Relaxed structures: amorphous SiO2/HfO2 with an oxide layer of 75% Sm and 25% Bi

Each slab has the added oxide between SiO2 below and HfO2 above. Learned potentials melted, quenched and relaxed it. DFT then relaxed only its middle, for up to 12 steps.

A slab (Bi2Hf24O108Si24Sm6), relaxed in r2SCAN:
164
Lattice="10.5 0 0 0 10.5 0 0 0 29" pbc="T T F"
O 3.771 7.743 5.024
O 9.585 5.311 5.127
O 9.933 0.17 5.302
O 9.465 2.635 5.25
O 1.26 6.575 5.301
O 5.697 9.625 5.304
O 1.648 9.165 5.402
O 7.476 1.032 5.665
Si 2.315 7.725 5.72
O 9.752 8.157 5.68
O 6.062 6.858 5.795
Si 5.131 8.196 5.811
Si 10.224 6.617 5.865
Si 9.016 1.282 6.018
O 4.958 1.707 6.001
Si 0.182 9.459 6.018
Si 6.038 0.501 6.127
Si 9.757 3.975 6.055
O 5.662 4.224 6.369
O 0.708 3.971 6.772
Si 4.71 3.021 6.939
O 3.136 3.356 6.967
Si 5.891 5.716 6.969
O 8.655 4.036 7.244
O 2.402 7.455 7.33
O 9.818 6.382 7.437
O 4.741 8.423 7.381
O 9.345 1.273 7.639
O 0.458 9.829 7.593
O 6.136 0.165 7.687
Si 1.774 3.389 7.838
O 4.539 5.926 7.861
O 7.151 5.95 7.958
Si 8.667 5.42 8.078
Si 3.788 7.325 8.137
O 1.317 1.88 8.268
Si 0.189 0.711 8.427
O 5.104 2.772 8.483
O 2.004 4.29 9.159
Si 6.45 10.307 9.267
O 9.109 5.236 9.641
O 7.783 9.448 9.637
O 3.505 7.677 9.667
O 10.367 0.599 9.976
O 6.538 1.269 10.032
Si 5.384 2.426 9.993
O 5.288 9.424 9.993
O 5.962 3.897 10.499
O 5.67 6.631 10.466
Si 4.786 8.021 10.644
Si 2.07 4.787 10.728
O 9.372 7.652 10.729
O 4.13 2.005 10.844
O 0.987 6.049 10.789
Si 9.855 6.118 10.842
O 3.645 5.162 11.131
Si 8.212 8.759 11.094
Si 5.269 5.231 11.189
Si 10.297 0.284 11.557
O 1.619 3.699 11.775
O 8.992 9.956 11.909
O 1.227 10.154 11.92
Bi 7.979 3.823 12.03
O 7.044 8.235 12.017
Sm 2.422 1.692 12.082
O 9.279 5.411 12.2
O 4.237 8.108 12.157
O 10.31 1.766 12.331
O 6.134 5.168 12.611
Sm 2.478 8.896 13.362
O 3.392 0.356 13.553
Sm 5.805 7.525 13.804
O 8.549 2.797 13.919
Si 9.992 2.044 13.96
O 10.147 0.53 14.477
O 0.578 2.926 14.786
O 6.077 9.424 14.762
O 3.661 7.719 14.99
Sm 4.933 0.869 15.108
O 9.286 8.611 15.127
O 5.562 3.53 15.336
O 2.443 4.7 15.403
O 1.397 9.21 15.445
Si 10.36 9.745 15.475
Bi 7.535 4.635 15.63
O 10.181 5.259 15.672
Si 0.929 4.22 15.781
O 6.597 6.551 15.957
O 3.217 2.121 16.372
Hf 3.997 3.922 16.423
Sm 7.566 9.229 16.369
O 6.672 0.846 16.552
Hf 3.017 8.398 16.684
O 3.771 10.198 16.679
O 9.864 10.344 16.906
O 1.014 4.063 17.441
O 7.884 4.939 17.742
Sm 10.091 6.098 17.774
O 1.402 7.574 17.829
O 4.784 5.13 17.854
O 4.783 7.867 17.906
O 8.162 7.594 18.036
O 4.844 2.61 18.131
Hf 3.231 1.097 18.187
O 8.35 2.37 18.201
Hf 6.332 6.385 18.21
Hf 6.53 1.32 18.433
O 1.236 1.627 18.38
Hf 9.842 0.953 18.58
O 7.85 10.304 18.814
O 2.685 9.722 18.957
O 5.029 0.152 19.137
Hf 1.244 3.467 19.512
O 2.816 4.674 19.629
O 10.03 4.699 19.555
Hf 8.217 3.791 19.666
Hf 4.628 3.9 19.717
Hf 1.291 8.455 19.662
Hf 8.441 8.648 19.737
Hf 4.56 8.803 19.681
O 10.221 9.835 19.686
O 6.463 5.037 19.818
O 6.445 7.794 20.016
O 3.098 2.204 20.079
O 10.026 7.375 20.102
O 9.953 2.252 20.203
O 6.566 2.44 20.181
O 3.035 7.561 20.245
O 1.254 3.466 21.8
O 4.76 3.465 21.794
O 8.259 3.466 21.797
O 1.26 8.716 21.81
O 4.761 8.717 21.81
O 8.263 8.72 21.812
O 1.259 0.939 21.998
O 4.759 0.937 21.997
O 8.259 0.938 22.005
O 1.261 6.191 21.998
O 4.761 6.191 21.994
O 8.26 6.193 21.999
Hf 3.009 2.055 22.28
Hf 6.509 2.053 22.282
Hf 10.008 2.056 22.286
Hf 3.011 7.308 22.291
Hf 6.51 7.308 22.29
Hf 10.011 7.309 22.292
Hf 1.259 4.719 23.384
Hf 4.759 4.718 23.379
Hf 8.258 4.718 23.383
Hf 1.259 9.973 23.393
Hf 4.759 9.972 23.394
Hf 8.259 9.97 23.397
O 3.01 3.426 23.75
O 3.009 0.622 23.815
O 6.506 0.619 23.818
O 10.01 0.621 23.819
O 6.508 3.424 23.751
O 10.006 3.426 23.758
O 3.011 5.866 23.812
O 6.507 5.865 23.812
O 10.009 5.866 23.812
O 3.009 8.678 23.764
O 6.511 8.676 23.766
O 10.012 8.678 23.768

A slab (Bi2Hf24O108Si24Sm6), relaxed in r2SCAN:
164
Lattice="10.5 0 0 0 10.5 0 0 0 29" pbc="T T F"
O 0.125 0.099 5.009
O 0.422 7.996 5.066
O 2.744 9.601 5.216
O 8.546 9.056 5.312
O 8.246 1.367 5.433
Si 1.164 9.407 5.474
O 7.656 3.997 5.617
O 8.871 6.288 5.576
Si 9.131 0.048 5.715
Si 9.46 7.758 5.796
O 4.395 0.877 6.165
O 6.388 6.367 6.153
O 4.925 8.612 6.23
Si 7.792 2.586 6.423
Si 7.702 5.45 6.352
Si 3.871 9.848 6.4
O 3.899 6.18 6.873
Si 5.206 7.167 6.913
O 3.931 3.467 6.977
O 6.352 2.299 7.076
O 1.158 9.436 7.086
Si 4.771 2.083 7.209
O 9.299 10.493 7.345
O 9.624 7.905 7.432
O 8.867 2.793 7.634
Si 3.706 4.853 7.809
Si 10.282 9.322 7.892
O 7.91 5.144 7.957
O 3.472 9.816 7.988
O 2.251 5.004 8.507
O 5.641 7.363 8.478
O 4.45 1.598 8.722
Si 8.786 3.986 8.745
O 4.979 4.861 8.841
O 10.123 4.917 9
Si 3.512 0.357 9.209
O 2.005 0.895 9.345
O 10.492 9.343 9.461
Si 1.067 4.608 9.629
Si 5.517 6.244 9.648
O 0.844 3.022 9.861
O 8.097 3.507 10.1
O 6.945 5.903 10.333
Si 1.435 1.736 10.596
O 3.913 10.344 10.692
O 4.412 6.312 10.809
Si 0.366 9.573 10.994
Si 7.369 4.54 11.124
O 1.389 5.236 11.115
Bi 4.103 4.184 11.231
O 0.388 0.697 11.34
O 1.843 8.918 11.288
O 2.428 2.189 11.764
O 6.094 3.828 11.78
O 9.608 8.978 11.809
Si 3.215 9.586 11.984
O 8.553 5.016 12.152
O 4.544 8.874 12.63
Si 1.554 5.259 12.79
O 7.202 9.675 12.962
O 3.137 4.79 13.055
Si 8.639 8.941 13.094
O 2.463 10.179 13.326
O 8.144 7.41 13.385
Si 8.212 5.812 13.504
O 1.336 6.684 13.479
O 0.731 4.043 13.559
Si 5.684 9.588 13.617
Sm 1.509 1.692 13.761
O 5.238 0.56 14.029
O 6.806 5.194 14.013
O 9.831 1.933 14.441
O 9.584 9.304 14.375
O 9.276 5.656 14.718
Sm 1.746 8.406 14.87
O 5.745 8.608 14.951
Hf 10.073 3.862 15.324
Si 6.78 4.649 15.547
Bi 3.392 4.809 15.484
O 2.637 2.614 15.593
O 5.415 3.757 15.744
O 3.612 7.173 15.722
Sm 4.594 1.406 15.935
O 7.989 3.593 15.898
Hf 9.532 0.697 15.998
Sm 8.848 7.692 15.973
O 0.809 10.425 16.025
Si 4.652 8.361 16.157
O 3.652 9.67 16.224
O 7.976 9.845 16.324
O 1.117 4.806 16.391
O 6.962 6.08 16.356
O 0.557 7.533 16.726
O 10.43 2.506 16.811
O 5.521 8.184 17.567
O 5.952 1.055 17.725
Hf 1.727 2.956 17.773
O 3.158 4.668 17.871
O 3.282 1.445 17.958
Sm 1.921 10.016 18.048
O 8.639 0.961 18.053
Hf 1.617 6.238 18.081
O 8.469 4.94 18.218
O 8.161 8.024 18.181
Hf 7.08 9.934 18.209
Sm 7.239 2.935 18.252
O 5.785 4.666 18.286
O 2.798 7.912 18.28
Hf 6.877 6.306 18.443
O 0.897 1.546 18.985
O 0.841 4.34 18.952
O 0.179 6.664 19.438
O 0.122 9.626 19.37
O 5.496 9.832 19.589
Hf 9.726 0.98 19.749
Hf 4.422 1.205 19.671
Hf 4.297 4.59 19.686
Hf 4.218 8.157 19.684
Hf 9.633 4.809 19.769
Hf 9.41 8.147 19.786
O 5.633 2.753 19.899
O 5.479 6.591 19.854
O 3.083 2.936 20.143
O 8.724 2.883 20.071
O 2.953 6.227 20.142
O 8.172 9.908 20.124
O 8.2 6.397 20.24
O 3.029 9.942 20.154
O 4.17 1.135 21.821
O 9.422 1.136 21.832
O 4.17 4.642 21.826
O 9.421 4.639 21.834
O 4.169 8.135 21.823
O 9.422 8.133 21.833
O 1.643 1.135 22.019
O 6.894 1.136 22.023
O 1.64 4.639 22.013
O 6.896 4.637 22.023
O 1.64 8.132 22.019
O 6.894 8.137 22.025
Hf 2.759 2.888 22.301
Hf 8.012 2.886 22.313
Hf 2.76 6.386 22.305
Hf 8.012 6.388 22.317
Hf 2.758 9.884 22.303
Hf 8.01 9.886 22.315
Hf 0.177 1.134 23.414
Hf 5.42 1.135 23.407
Hf 0.178 4.635 23.414
Hf 5.424 4.636 23.41
Hf 0.175 8.133 23.417
Hf 5.42 8.136 23.411
O 1.325 2.888 23.83
O 4.127 2.887 23.775
O 6.569 2.886 23.834
O 9.382 2.886 23.788
O 1.324 6.381 23.837
O 4.126 6.395 23.784
O 6.568 6.385 23.838
O 9.379 6.392 23.793
O 1.325 9.883 23.836
O 4.127 9.887 23.776
O 6.569 9.887 23.839
O 9.383 9.888 23.786

A slab (Bi2Hf24O108Si24Sm6), relaxed in r2SCAN:
164
Lattice="10.5 0 0 0 10.5 0 0 0 29" pbc="T T F"
O 7.008 1.477 5.038
O 7.602 4.289 5.071
O 7.91 9.407 5.123
O 3.692 1.853 5.238
O 3.615 4.779 5.339
O 8.846 6.849 5.296
O 2.352 7.379 5.414
O 5.194 10.15 5.442
O 0.074 8.82 5.646
O 2.514 9.981 5.74
Si 6.789 10.482 5.682
Si 7.038 2.917 5.808
Si 9.007 8.393 5.849
Si 7.943 5.652 5.943
Si 3.836 0.393 5.992
Si 3.943 3.288 5.993
Si 1.629 8.667 6.134
Si 2.973 6.073 6.161
O 5.534 3.272 6.348
O 6.534 6.389 6.255
O 1.665 5.462 6.912
O 8.116 2.613 6.974
O 2.869 3.189 7.222
O 4.109 6.675 7.167
O 8.678 5.124 7.307
O 6.96 10.434 7.303
O 8.649 8.45 7.447
O 0.127 3.354 7.526
O 3.984 0.674 7.598
Si 5.672 6.67 7.587
Si 1.584 4.051 7.69
Si 9.042 3.619 7.822
O 1.655 8.47 7.761
Si 7.398 9.168 8.223
O 6.181 8.06 8.283
O 5.913 5.393 8.555
Si 3.912 0.437 9.19
O 1.838 4.397 9.249
O 8.264 3.834 9.277
Si 2.081 8.46 9.332
O 3.394 9.408 9.488
O 5.502 0.537 9.624
Si 6.789 4.484 9.644
O 7.985 9.516 9.65
O 2.6 6.951 9.674
O 3.131 1.511 10.038
O 5.89 3.206 10.126
Si 2.271 5.5 10.339
O 0.925 8.8 10.398
Si 6.082 1.671 10.609
O 7.686 1.408 10.767
O 6.856 5.541 10.913
Si 8.223 10.374 10.983
O 3.675 5.161 11.123
Bi 4.973 6.77 11.342
O 1.057 5.629 11.382
O 9.729 10.428 11.463
Si 0.48 9.407 11.893
O 0.872 2.992 11.967
O 5.417 1.323 12.093
O 7.199 9.753 12.077
Sm 2.637 1.696 12.188
Si 0.441 4.473 12.355
O 9.326 4.658 12.373
O 1.659 10.305 12.478
Hf 7.625 5.455 12.944
Si 6.133 0.094 13.013
O 10.392 8.366 12.964
O 5.623 6.218 13.23
O 5.139 9.492 13.545
Bi 8.655 2.295 13.816
O 7.079 3.792 13.824
O 0.94 4.792 13.874
O 3.157 3.122 13.963
O 7.026 0.877 14.135
O 8.085 6.686 14.328
Si 1.986 3.914 14.793
Sm 5.079 4.177 15.039
Sm 6.156 8.041 15
Sm 9.899 7.896 15.071
O 2.412 8.264 15.259
O 2.945 5.07 15.461
O 2.892 0.308 15.845
O 8.782 2.2 15.827
O 1.178 3.047 15.841
O 8.056 8.977 15.757
O 5.051 6.412 16.132
O 5.037 2.013 16.202
Si 1.975 9.527 16.198
O 0.38 9.778 16.26
O 5.359 9.884 16.395
Sm 7.447 0.464 16.527
Hf 2.851 6.767 16.477
Si 4.315 0.589 16.571
O 0.856 6.463 16.751
O 6.018 4.214 17.051
Sm 10.371 2.645 17.548
O 2.173 8.994 17.759
O 9.188 0.594 18.131
O 9.094 4.601 18.085
O 3.926 7.284 18.105
O 4.005 0.967 18.151
O 3.748 4.486 18.17
Hf 5.393 5.817 18.204
Hf 5.157 2.808 18.29
O 9.679 7.945 18.398
Hf 0.046 5.976 18.522
O 6.761 1.666 18.557
Hf 0.256 9.779 18.564
O 1.228 1.122 18.688
O 1.035 4.163 18.918
O 7.057 6.544 19.024
O 7.043 9.551 19.402
O 6.107 4.164 19.536
O 1.631 6.489 19.685
Hf 2.833 0.725 19.817
Hf 8.034 0.77 19.802
Hf 8.04 4.467 19.784
Hf 2.709 4.624 19.845
Hf 3.001 8.027 19.77
Hf 8.168 8.017 19.787
O 1.576 9.515 20.095
O 3.748 2.665 20.158
O 8.969 2.679 20.213
O 9.297 6.099 20.311
O 4.134 6.174 20.308
O 4.111 9.675 20.305
O 9.445 9.734 20.32
O 2.867 0.933 21.943
O 8.117 0.916 21.942
O 2.868 4.427 21.936
O 8.117 4.417 21.937
O 2.867 7.936 21.939
O 8.117 7.92 21.94
O 0.146 0.927 22.138
O 5.397 0.924 22.135
O 0.146 4.424 22.138
O 5.396 4.424 22.132
O 0.144 7.929 22.139
O 5.396 7.928 22.134
Hf 4.281 2.675 22.421
Hf 9.532 2.674 22.424
Hf 4.285 6.176 22.418
Hf 9.534 6.173 22.423
Hf 4.28 9.677 22.425
Hf 9.53 9.676 22.427
Hf 1.617 0.929 23.529
Hf 6.866 0.919 23.526
Hf 1.622 4.427 23.524
Hf 6.869 4.419 23.522
Hf 1.619 7.93 23.526
Hf 6.867 7.92 23.525
O 2.915 2.682 23.898
O 5.72 2.673 23.949
O 8.161 2.668 23.895
O 0.477 6.179 23.949
O 2.918 6.179 23.89
O 5.724 6.173 23.946
O 8.166 6.164 23.895
O 2.913 9.681 23.9
O 8.161 9.665 23.901
O 0.471 2.679 23.954
O 0.47 9.681 23.955
O 5.719 9.672 23.953

A slab (Bi2Hf24O108Si24Sm6), relaxed in r2SCAN:
164
Lattice="10.5 0 0 0 10.5 0 0 0 30" pbc="T T F"
O 9.705 2.914 5.549
O 0.666 5.363 5.467
O 2.442 7.147 5.836
O 4.953 0.424 5.907
O 10.183 0.298 5.976
O 7.594 1.298 5.987
O 0.193 8.203 6.073
O 2.316 9.972 6.073
Si 9.18 1.547 6.325
Si 10.303 4.247 6.282
O 4.221 5.457 6.315
Si 0.956 6.766 6.29
O 5.508 2.968 6.442
O 4.506 8.368 6.535
Si 0.749 9.684 6.539
Si 6.073 1.426 6.589
O 6.653 5.391 6.58
Si 3.874 9.891 6.61
O 9.153 5.271 6.741
Si 3.725 6.947 6.772
Si 5.353 4.503 6.959
O 0.578 3.699 7.603
Si 7.882 5.614 7.585
O 9.308 1.839 7.924
O 0.909 6.389 7.889
O 6.154 0.969 8.155
O 7.91 7.113 8.236
O 0.769 9.697 8.172
O 3.804 10.355 8.174
O 3.369 6.848 8.369
O 5.13 4.514 8.581
Si 10.492 2.656 8.699
O 7.689 4.542 8.807
Si 4.909 0.551 9.124
O 1.204 1.643 9.077
Si 2.011 6.292 9.075
Si 1.009 0.079 9.518
Si 6.31 4.716 9.673
O 2.262 4.847 9.784
O 4.379 1.854 9.936
Si 7.695 7.155 9.862
O 9.914 3.345 10.029
O 6.353 6.258 10.213
O 1.383 7.222 10.247
O 7.631 8.701 10.198
O 2.328 10.119 10.345
O 5.512 10.095 10.254
O 10.267 10.45 10.555
O 8.872 6.523 10.761
O 6.149 3.64 10.85
Si 6.844 9.776 11.076
Si 4.897 2.668 11.244
O 7.818 0.536 11.287
Si 2.413 4.522 11.374
Si 10.072 3.372 11.643
O 3.692 3.643 11.724
Si 9.354 0.43 11.822
Si 1.376 7.073 11.856
Si 2.651 9.728 11.871
O 1.117 3.766 11.962
O 4.023 8.895 11.967
O 2.53 5.953 12.172
O 9.81 1.92 12.273
O 9.077 4.453 12.307
Si 9.049 6.092 12.332
O 1.584 8.574 12.384
O 5.315 1.748 12.492
O 6.527 9.11 12.537
O 0.072 6.586 12.65
O 2.449 0.377 12.96
O 9.439 9.952 13.099
Si 5.054 8.745 13.198
O 8.021 6.698 13.383
O 5.041 7.375 13.996
Bi 4.24 1.491 14.267
O 4.854 9.915 14.322
Sm 0.866 9.71 14.42
Sm 7.993 8.916 14.747
Sm 6.501 5.527 14.819
O 4.284 4.548 14.95
Bi 2.216 5.02 15.097
O 2.071 8.042 15.334
O 8.295 4.584 15.656
O 5.622 2.412 15.782
O 9.931 8.546 15.843
O 6.744 7.557 16.05
O 7.758 0.166 16.215
O 0.892 0.491 16.151
Sm 4.236 8.163 16.259
O 2.443 3.431 16.587
O 0.327 5.524 16.818
O 2.817 6.046 16.879
O 4.743 10.324 16.874
Hf 4.517 3.925 16.996
Hf 1.031 7.497 17.007
O 5.875 5.34 17.098
Hf 6.239 1.061 17.21
Hf 8.994 4.417 17.418
Sm 2.62 0.732 17.543
Sm 9.668 10.393 17.587
O 2.658 8.862 17.884
Hf 6.809 7.065 17.965
O 4.588 2.189 18.089
O 7.723 2.846 18.056
Hf 1.72 4.62 18.315
O 4.978 7.717 18.447
O 0.045 8.526 18.409
O 7.68 8.848 18.444
O 0.111 3.41 18.472
O 8.305 5.864 18.503
O 0.857 0.792 18.928
O 3.616 4.253 18.872
O 1.196 6.295 19.198
O 6.495 0.784 19.265
O 3.602 0.464 19.704
Hf 3.842 8.982 19.673
O 8.901 0.863 20
Hf 7.482 2.454 20.019
Hf 3.942 2.479 20.063
Hf 0.187 2.138 20.166
Hf 0.395 7.769 20.212
Hf 7.477 9.716 20.174
O 2.013 3.099 20.522
O 5.692 3.233 20.636
O 9.121 3.4 20.677
O 2.107 8.638 20.651
O 9.148 8.666 20.724
O 5.654 9.003 20.671
O 0.373 2.087 22.324
O 3.875 2.084 22.319
O 7.374 2.088 22.318
O 0.381 7.337 22.306
O 3.875 7.336 22.317
O 7.375 7.338 22.309
O 0.381 4.612 22.508
O 3.878 4.612 22.509
O 7.378 4.615 22.507
O 0.379 9.867 22.503
O 3.88 9.863 22.515
O 7.377 9.866 22.51
Hf 2.129 3.497 22.802
Hf 5.628 3.498 22.798
Hf 9.127 3.5 22.803
Hf 2.127 8.749 22.794
Hf 5.629 8.75 22.8
Hf 9.128 8.753 22.788
Hf 0.377 0.832 23.904
Hf 3.879 0.835 23.904
Hf 7.378 0.837 23.902
Hf 0.381 6.089 23.892
Hf 3.879 6.083 23.899
Hf 7.379 6.088 23.895
O 2.128 2.129 24.278
O 5.626 2.129 24.273
O 9.121 2.132 24.28
O 2.131 4.938 24.324
O 5.629 4.937 24.323
O 9.13 4.943 24.322
O 2.123 7.381 24.269
O 5.631 7.378 24.272
O 9.129 7.383 24.259
O 2.124 10.186 24.323
O 5.631 10.187 24.331
O 9.13 10.189 24.32

A slab (Bi2Hf24O108Si24Sm6), relaxed in r2SCAN:
164
Lattice="10.5 0 0 0 10.5 0 0 0 30" pbc="T T F"
O 9.567 7.525 5.448
O 6.724 8.22 5.427
O 1.742 6.793 5.904
O 4.538 7.1 5.948
Si 8.147 7.855 6.216
Si 0.199 6.823 6.427
Si 5.357 8.448 6.365
O 7.968 3.675 6.597
O 10.166 5.298 6.676
Si 3.17 6.574 6.676
O 4.016 9.436 6.707
O 6.979 1.038 6.889
O 5.403 3.307 6.877
O 3.407 5.007 6.928
O 8.493 9.266 6.998
O 7.877 6.436 7.061
Si 6.842 2.643 7.225
Si 8.683 5.002 7.282
O 6.141 8.973 7.722
Si 7.304 10.127 7.71
Si 4.506 4.257 7.844
O 0.11 7.643 7.829
O 3.148 7.397 8.081
Si 3.329 9.028 8.156
O 1.824 9.548 8.405
O 6.963 2.756 8.835
O 5.345 5.358 8.757
O 3.683 3.305 8.855
O 8.854 4.557 8.856
Si 0.592 8.653 8.992
O 7.638 0.006 9.236
O 9.391 1.949 9.482
O 4.172 9.455 9.472
O 10.077 9.801 9.476
Si 8.346 3.196 9.604
O 1.42 4.809 9.782
Si 9.022 0.432 9.957
Si 2.814 3.964 10.1
O 1.188 7.587 10.142
Si 5.153 5.756 10.293
O 3.462 5.718 10.433
Si 1.765 6.176 10.652
O 5.762 7.151 10.673
Si 4.072 9.859 11.04
O 8.032 3.425 11.168
O 5.739 4.613 11.245
O 5.115 0.548 11.388
O 8.813 0.558 11.528
O 2.967 3.359 11.504
O 2.59 10.339 11.476
O 4.388 8.688 12.104
Si 6.824 3.791 12.155
O 1.587 5.957 12.25
O 9.475 6.143 12.178
Si 5.522 7.543 12.28
O 0.725 1.193 12.545
O 10.184 9.19 12.515
O 5.804 2.65 12.683
O 6.974 8.077 12.714
Si 9.87 0.281 12.756
Si 2.198 0.605 12.872
Si 5.06 1.217 12.873
O 4.859 6.375 13.147
Hf 8.924 7.849 13.137
O 3.469 1.609 13.228
Si 0.194 5.746 13.163
Sm 3.863 4.351 13.507
O 7.328 4.509 13.506
O 0.2 4.296 13.867
O 5.63 0.426 14.113
O 9.172 0.485 14.146
O 2.067 10.229 14.223
O 0.012 6.873 14.335
O 8.354 8.122 15.013
Si 6.974 4.076 15.094
O 5.364 3.853 15.192
O 2.44 4.495 15.187
Si 0.918 3.992 15.328
Bi 6.372 8.675 15.439
O 7.603 2.617 15.484
O 0.776 2.364 15.581
Bi 2.087 8.73 15.684
Sm 9.203 1.2 16.184
Sm 5.697 1.494 16.17
O 7.544 5.143 16.163
O 7.315 10.365 16.366
O 3.667 2.276 16.519
O 0.14 4.738 16.539
Sm 9.151 6.601 16.493
O 0.696 10.021 16.601
O 3.526 10.004 16.615
Hf 2.074 1.298 16.742
O 6.633 7.78 17.273
Sm 3.897 4.085 17.944
O 1.702 2.785 18.133
O 5.998 2.779 18.153
O 9.115 2.97 18.308
O 9.442 8.138 18.263
O 5.457 0.222 18.423
O 9.351 0.35 18.431
O 2.104 8.308 18.384
O 5.737 5.375 18.491
O 2.052 5.465 18.457
Sm 7.463 9.47 18.536
O 2.095 0.391 18.624
O 9.098 5.53 18.551
Hf 7.409 4.187 18.749
Hf 0.325 4.274 18.69
Hf 3.774 9.659 18.737
Hf 0.418 9.467 18.849
O 4.252 7.994 19.665
O 3.87 2.746 19.832
Hf 5.669 1.642 19.948
Hf 2.21 6.792 19.934
Hf 9.13 1.67 20.013
Hf 5.699 6.642 20.024
Hf 2.097 1.802 20.102
Hf 9.179 6.922 20.052
O 7.376 7.876 20.114
O 7.381 2.827 20.254
O 0.353 2.876 20.262
O 0.434 8.048 20.311
O 7.395 0.344 20.432
O 0.411 5.525 20.413
O 0.382 0.29 20.485
O 3.845 0.252 20.478
O 7.442 5.398 20.481
O 3.87 5.616 20.505
O 2.142 1.419 22.133
O 5.654 1.421 22.13
O 9.147 1.426 22.131
O 2.151 6.669 22.125
O 5.645 6.671 22.128
O 9.146 6.674 22.125
O 2.148 4.139 22.322
O 5.647 4.142 22.318
O 9.147 4.146 22.326
O 2.145 9.392 22.323
O 5.646 9.393 22.327
O 9.146 9.397 22.322
Hf 0.396 0.011 22.614
Hf 3.896 0.006 22.613
Hf 7.396 0.012 22.615
Hf 0.398 5.258 22.608
Hf 3.897 5.257 22.609
Hf 7.396 5.26 22.608
Hf 2.146 2.672 23.716
Hf 5.648 2.674 23.712
Hf 9.146 2.674 23.717
Hf 2.145 7.919 23.711
Hf 5.645 7.921 23.714
Hf 9.145 7.924 23.71
O 0.394 1.378 24.091
O 3.899 1.377 24.083
O 7.4 1.379 24.091
O 0.398 3.821 24.14
O 3.897 3.819 24.139
O 7.394 3.822 24.137
O 0.398 6.628 24.08
O 3.897 6.625 24.083
O 7.395 6.628 24.082
O 0.394 9.069 24.139
O 3.893 9.067 24.142
O 7.396 9.07 24.14

A slab (Bi2Hf24O108Si24Sm6), relaxed in r2SCAN:
164
Lattice="10.5 0 0 0 10.5 0 0 0 29" pbc="T T F"
O 8.241 4.316 5.02
O 0.232 5.026 5.139
O 5.349 4.508 5.152
O 10.277 2.437 5.541
O 2.716 5.594 5.553
O 0.695 7.567 5.609
Si 9.689 3.949 5.725
Si 6.854 4.629 5.834
O 0.072 10.287 5.788
O 8.18 1.117 5.981
Si 1.188 6.043 5.957
O 2.595 9.152 5.968
Si 3.985 4.705 6.078
O 5.634 1.477 6.201
Si 9.772 1.103 6.34
O 3.477 3.138 6.316
O 6.851 6.189 6.344
Si 0.996 9.025 6.276
O 5.046 8.304 6.781
Si 7.044 1.832 6.896
Si 4.295 1.884 7.013
O 6.988 3.467 6.986
Si 3.743 9.258 7.117
O 3.729 0.395 7.331
O 4.532 5.652 7.328
Si 5.669 6.847 7.284
O 9.613 4.097 7.352
O 0.929 5.877 7.568
O 0.747 9.041 7.887
O 9.845 1.242 7.991
O 7.288 1.22 8.392
O 4.702 2.615 8.398
Si 10.188 5.199 8.391
O 3.22 8.6 8.511
O 8.348 9.145 8.501
O 8.946 6.193 8.675
O 6.398 7.083 8.709
Si 8.617 0.306 8.8
Si 8 7.544 9.021
Si 1.74 8.847 9.157
O 2.338 2.903 9.7
O 0.238 4.536 9.735
Si 3.917 2.488 9.834
O 1.311 7.551 10.009
O 1.763 10.169 10.113
O 8.928 0.453 10.385
O 3.997 0.987 10.474
Si 1.106 3.479 10.57
O 8.178 7.682 10.604
O 4.545 3.665 10.748
O 0.197 2.283 11.102
Si 2.874 0.044 11.273
O 8.127 2.716 11.433
Si 9.299 1.582 11.493
O 8.569 5.286 11.74
O 1.647 4.372 11.861
Si 8.632 6.91 11.939
Bi 1.982 7.196 11.931
O 3.235 9.032 11.921
O 4.364 6.133 12.036
Si 4.696 4.572 12.056
Si 7.876 3.993 12.383
O 6.239 4.248 12.543
O 10.093 7.329 12.531
O 2.472 0.83 12.601
O 9.398 1.026 12.994
O 7.571 7.364 13.07
O 3.778 3.914 13.3
Si 2.114 4.134 13.411
Sm 5.386 7.487 13.824
O 8.256 3.619 13.915
O 1.401 2.972 14.209
O 1.776 5.486 14.29
Sm 2.678 9.958 14.335
O 0.275 9.75 14.391
Si 9.628 0.408 14.491
O 3.022 7.673 14.534
O 5.012 9.624 14.462
Sm 9.205 7.991 14.626
Sm 6.144 3.433 14.825
O 8.234 10.152 14.923
O 5.678 5.643 15.16
O 8.83 5.95 15.517
Si 2.21 6.61 15.459
O 10.001 1.407 15.712
O 5.838 1.495 15.745
O 6.908 8.022 15.667
Sm 9.72 3.802 15.803
Bi 2.98 2.64 15.871
Hf 6.281 10.09 15.919
O 0.83 7.366 15.994
O 2.189 0.734 16.243
Hf 7.108 6.218 16.466
O 7.285 4.026 16.717
O 2.979 5.979 16.714
O 1.318 3.342 16.793
O 4.854 9.505 17.325
Hf 0.617 0.792 17.543
O 10.385 5.313 17.683
O 4.245 3.058 17.822
O 10.035 9.44 17.835
Hf 0.038 7.255 17.873
O 9.759 2.436 18.034
O 8.453 7.112 17.992
O 7.252 10.063 18.149
O 6.05 5.951 18.33
Hf 6.129 3.725 18.409
Hf 0.766 3.859 18.712
O 1.914 10.012 18.666
Sm 3.708 5.992 18.856
O 1.667 1.944 18.963
O 6.838 2.022 19.019
O 1.642 7.207 19.11
Hf 5.486 9.639 19.09
Hf 8.665 9.432 19.382
Hf 3.464 2.52 19.621
O 2.402 4.339 19.621
O 7.606 4.4 19.648
Hf 8.599 2.533 19.681
Hf 7.737 6.424 19.737
O 4.155 8.114 19.865
O 6.892 8.234 19.932
Hf 2.243 8.84 20.019
O 4.503 0.707 20.06
O 9.509 0.661 20.081
O 4.843 4.096 20.093
O 9.641 7.693 20.067
O 9.983 4.036 20.208
O 3.287 2.507 21.753
O 8.537 2.501 21.753
O 3.286 6.002 21.753
O 8.536 6.005 21.753
O 3.285 9.501 21.752
O 8.535 9.503 21.754
O 0.567 2.502 21.949
O 0.565 5.998 21.95
O 5.815 6.004 21.948
O 0.562 9.501 21.949
O 5.816 9.503 21.95
O 5.815 2.502 21.951
Hf 4.703 0.752 22.234
Hf 9.951 0.752 22.235
Hf 9.951 4.25 22.236
Hf 4.701 4.253 22.236
Hf 9.95 7.749 22.235
Hf 4.701 7.753 22.235
Hf 2.039 2.501 23.339
Hf 7.289 2.502 23.34
Hf 2.038 5.999 23.339
Hf 7.287 6.002 23.338
Hf 2.038 9.5 23.336
Hf 7.289 9.502 23.34
O 3.335 0.753 23.704
O 8.586 0.755 23.711
O 3.335 4.255 23.711
O 8.583 4.253 23.708
O 3.336 7.752 23.71
O 8.586 7.752 23.711
O 0.894 0.752 23.762
O 6.143 0.752 23.765
O 0.892 4.25 23.766
O 6.142 4.254 23.763
O 0.894 7.75 23.759
O 6.144 7.754 23.762
